Relaxed structures: C2/c LaNbO4(110) on C2/c BiVO4(11-1)

1 cell of LaNbO4(110) on 1 of BiVO4(11-1), with [001] along [101]; the film is strained by +0.5% and −2.7% in the plane and +1.1% along its normal. The learned potential PET-MAD placed the film on the substrate, for up to three pairs of terminations. DFT then relaxed up to 6 Å on each side of the interface, with the rest of the substrate held and the rest of the film rigid, and the same atoms of each slab alone.

The interface (8 Bi, 8 La, 8 Nb, 64 O and 8 V atoms), relaxed in r2SCAN+rVV10:
96
Lattice="5.1177 0 0 2.558 6.3216 0 0 0 51.2" pbc="T T F"
O 5.968 4.453 6.771
Bi 5.084 0.012 6.992
O 4.489 2.168 7.174
O 1.833 1.114 7.628
V 5.01 3.641 7.84
O 3.582 4.681 8.126
O 6.555 6.241 8.841
V 2.586 0.969 9.128
O 5.822 3.413 9.384
O 3.255 2.368 9.898
O 1.401 0.374 10.16
Bi 2.519 4.568 10.23
Bi 5.099 2.014 11.463
O 6.366 6.221 11.601
O 4.398 4.277 11.814
O 1.839 3.327 12.234
V 5.121 5.631 12.612
O 1.292 0.441 12.891
O 3.833 1.874 13.493
V 2.562 3.005 13.772
O 5.844 5.309 14.151
O 3.285 4.359 14.57
O 1.291 2.45 14.797
Bi 5.121 0.347 14.947
Bi 5.12 4.034 16.112
O 3.832 1.93 16.262
O 1.838 0.021 16.488
O 6.955 5.393 16.908
V 2.561 1.375 17.286
O 1.29 2.506 17.566
O 3.831 3.94 18.167
V 2.56 5.071 18.447
O 3.284 1.054 18.825
O 0.709 0.095 19.255
O 6.409 4.501 19.455
Bi 5.127 2.427 19.62
Bi 5.13 6.103 20.79
O 3.866 3.999 20.95
O 1.831 2.109 21.167
O 4.388 1.135 21.663
V 2.557 3.468 21.941
O 6.425 4.607 22.189
O 3.925 6.046 22.857
V 5.135 0.758 23.163
O 3.177 3.183 23.515
O 5.715 2.11 24.031
O 3.93 0.099 24.207
Bi 5.139 4.509 24.311
La 2.662 1.812 25.493
O 3.96 6.012 25.623
O 6.683 4.109 26.085
O 4.151 3.467 26.438
Nb 2.759 5.388 26.914
O 4.169 0.505 27.094
O 1.506 1.883 27.651
Nb 5.42 3.274 27.87
O 3.908 5.285 28.436
O 6.517 4.596 28.712
O 4.3 2.621 29.195
La 2.968 0.574 29.251
O 1.727 2.156 30.633
La 3.043 4.217 30.564
O 4.601 0.186 31.095
O 4.626 5.855 31.411
Nb 5.702 1.497 31.933
O 4.487 2.878 32.142
O 1.863 4.307 32.716
Nb 5.78 5.696 32.93
O 1.735 1.337 33.452
O 4.32 0.685 33.775
O 4.636 5.033 34.226
La 3.311 2.976 34.299
La 0.821 0.285 35.606
O 2.053 4.55 35.677
O 4.927 2.58 36.139
O 2.394 1.927 36.455
Nb 6.028 3.891 36.977
O 4.813 5.272 37.186
O 4.749 0.379 37.76
Nb 3.548 1.768 37.974
O 2.061 3.73 38.496
O 4.646 3.079 38.819
O 2.404 1.105 39.27
La 3.637 5.37 39.343
La 1.156 2.71 40.63
O 4.969 0.629 40.728
O 5.327 4.966 41.094
O 2.758 4.309 41.591
Nb 6.398 6.241 42.019
O 2.626 1.371 42.202
O 5.227 2.808 42.865
Nb 3.894 4.145 43.135
O 7.558 6.163 43.499
O 4.977 5.54 43.788
La 1.483 1.391 44.14
O 2.964 3.281 44.45

The strained slab of C2/c LaNbO4(110) alone (8 La, 8 Nb and 32 O atoms), relaxed in r2SCAN+rVV10:
48
Lattice="5.1177 0 0 2.558 6.3216 0 0 0 33.6" pbc="T T F"
O 3.725 6.286 7.283
La 2.635 1.872 7.62
O 1.683 4.047 7.97
O 4.221 3.482 8.252
Nb 2.809 5.428 8.614
O 4.043 0.462 8.866
O 1.466 1.893 9.555
Nb 5.403 3.376 9.723
O 3.945 5.297 10.165
O 6.495 4.633 10.643
O 4.272 2.644 11.007
La 2.985 0.569 11.124
La 3.047 4.23 12.401
O 1.737 2.166 12.486
O 4.61 0.196 12.948
O 4.635 5.865 13.265
Nb 5.711 1.507 13.786
O 4.497 2.888 13.996
O 1.873 4.317 14.569
Nb 5.789 5.706 14.783
O 1.744 1.347 15.305
O 4.33 0.695 15.628
O 4.646 5.043 16.079
La 3.32 2.986 16.152
La 0.83 0.296 17.46
O 2.063 4.56 17.53
O 4.936 2.59 17.992
O 2.403 1.938 18.309
Nb 6.037 3.901 18.83
O 4.823 5.282 19.04
O 4.758 0.389 19.613
Nb 3.557 1.779 19.827
O 2.07 3.74 20.349
O 4.655 3.089 20.672
O 2.413 1.115 21.123
La 3.646 5.38 21.196
La 1.165 2.72 22.483
O 4.979 0.639 22.581
O 5.337 4.976 22.947
O 2.768 4.319 23.444
Nb 6.407 6.251 23.872
O 2.635 1.381 24.055
O 5.237 2.818 24.718
Nb 3.903 4.155 24.988
O 7.567 6.173 25.352
O 4.986 5.55 25.642
La 1.492 1.401 25.994
O 2.974 3.292 26.303
